Relaxed structures from a DFT study of a free-standing (011) film of 8 cation layers cut from polar orthorhombic (Pca21) HfO2; polar axis c, with 1 × (O added as a peroxide) on each face per 37 Å² cell

They can include metastable forms, forms that only their symmetry keeps from distorting, and reference structures, such as a clean host or a free molecule. Many lattices were held, and may come from another functional. Learned potentials proposed many of the starting structures, and made any amorphous part.

A film (16 Hf and 34 O atoms), relaxed in r2SCAN+rVV10:
50
Lattice="5.2247 0 0 0 7.1084 0 0 0 27.7" pbc="T T F"
O 1.869 0.695 6.991
O 1.852 2.159 7.127
O 4.485 1.493 7.531
O 4.182 4.893 7.532
O 1.433 5.08 7.772
Hf 0.138 6.718 7.761
Hf 0.187 3.3 7.877
Hf 2.806 1.412 8.979
O 3.862 6.725 9.178
Hf 2.812 4.872 9.265
O 1.113 0.257 9.389
O 4.073 3.169 9.437
O 1.487 3.107 9.508
O 1.279 5.29 10.912
O 3.871 5.099 11.041
O 3.343 1.145 11.062
Hf 5.064 6.972 11.108
Hf 0.171 3.537 11.242
O 0.71 1.583 11.686
O 4.04 3.294 12.743
Hf 2.48 1.729 12.905
O 1.434 3.616 12.892
Hf 2.807 5.199 12.876
O 4.547 6.425 13.01
O 1.884 6.896 13.307
O 3.821 1.55 14.507
O 1.233 1.815 14.718
Hf 5.07 3.385 14.655
O 3.328 4.59 14.749
Hf 0.166 7.068 14.829
O 0.784 5.088 15.137
O 3.961 6.779 16.181
Hf 2.783 1.57 16.363
Hf 2.462 5.283 16.493
O 1.455 7.093 16.495
O 4.504 2.911 16.56
O 1.926 3.305 17.031
O 3.732 5.228 18.213
O 3.434 1.029 18.269
O 1.062 5.238 18.33
Hf 0.039 3.415 18.393
O 0.803 1.532 18.609
Hf 5.084 6.887 18.884
O 3.815 3.234 19.844
Hf 2.517 4.989 19.828
Hf 2.428 1.618 19.876
O 1.338 3.404 20.199
O 1.603 6.829 20.213
O 4.151 0.488 20.709
O 4.159 6.115 20.668

A film (16 Hf and 34 O atoms), relaxed in r2SCAN+rVV10:
50
Lattice="5.2247 0 0 0 7.1084 0 0 0 28.6" pbc="T T F"
O 1.843 0.684 6.985
O 1.824 2.147 7.128
O 4.459 1.483 7.531
O 4.158 4.885 7.53
O 1.411 5.071 7.777
Hf 0.114 6.706 7.757
Hf 0.164 3.294 7.882
Hf 2.785 1.407 8.974
O 3.841 6.712 9.186
Hf 2.784 4.858 9.275
O 1.09 0.256 9.381
O 4.055 3.163 9.439
O 1.47 3.095 9.511
O 1.234 5.286 10.896
O 3.328 1.155 11.055
O 3.835 5.074 11.059
Hf 5.042 6.959 11.086
Hf 0.15 3.517 11.263
O 0.693 1.557 11.689
O 4.062 3.288 12.803
Hf 2.477 1.719 12.899
O 1.467 3.6 12.86
Hf 2.8 5.182 12.9
O 4.515 6.445 12.997
O 1.862 6.879 13.329
O 3.777 1.514 14.527
O 1.204 1.81 14.681
Hf 5.05 3.369 14.756
O 3.325 4.618 14.783
Hf 0.138 7.1 14.773
O 0.741 5.113 15.125
O 3.999 6.837 16.298
Hf 2.748 1.626 16.414
O 1.39 0.025 16.494
Hf 2.405 5.296 16.503
O 4.498 2.792 16.605
O 1.808 3.328 16.957
O 3.821 4.982 17.972
O 3.281 1.042 18.318
Hf 4.983 6.914 18.286
O 1.257 5.38 18.354
Hf 0.126 3.497 18.499
O 0.704 1.525 18.781
Hf 2.797 5.097 19.816
O 3.876 3.258 19.907
Hf 2.396 1.76 20.009
O 4.426 6.232 20.021
O 1.403 3.552 20.158
O 1.905 6.844 20.642
O 2.618 0.611 21.615

A film (16 Hf and 34 O atoms), relaxed in r2SCAN+rVV10:
50
Lattice="5.2247 0 0 0 7.1084 0 0 0 27.7" pbc="T T F"
O 4.824 4.376 7.015
O 4.824 5.85 7.012
O 2.5 1.557 7.337
O 0.032 1.559 7.464
O 2.153 5.112 7.469
Hf 1.335 3.238 7.745
Hf 1.335 6.986 7.744
Hf 3.853 5.112 8.835
Hf 3.891 1.557 8.931
O 2.809 3.319 9.154
O 2.807 6.906 9.155
O 0.107 3.395 9.327
O 0.105 6.828 9.326
O 4.25 1.559 11.028
O 4.215 5.111 10.989
O 1.532 1.558 11.146
O 1.524 5.112 11.177
Hf 0.494 3.343 11.385
Hf 0.494 6.882 11.384
Hf 3.007 5.114 12.641
Hf 2.994 1.556 12.65
O 1.961 3.331 12.881
O 1.958 6.893 12.879
O 4.464 3.346 12.981
O 4.464 6.878 12.977
O 3.459 1.547 14.721
O 3.46 5.124 14.725
O 0.738 1.562 14.82
O 0.741 5.108 14.823
Hf 4.929 3.337 15.052
Hf 4.917 6.887 15.061
Hf 2.205 1.55 16.317
Hf 2.206 5.12 16.318
O 1.175 6.889 16.525
O 1.167 3.335 16.556
O 3.674 3.334 16.674
O 3.709 6.891 16.714
O 2.593 1.499 18.375
O 2.594 5.171 18.375
O 5.116 1.574 18.548
O 5.117 5.096 18.547
Hf 4.033 3.335 18.771
Hf 4.073 6.889 18.867
Hf 1.365 1.654 19.957
Hf 1.365 5.015 19.958
O 2.668 3.334 20.241
O 0.548 6.889 20.235
O 0.2 3.335 20.363
O 3.101 0.517 20.686
O 3.101 6.151 20.688
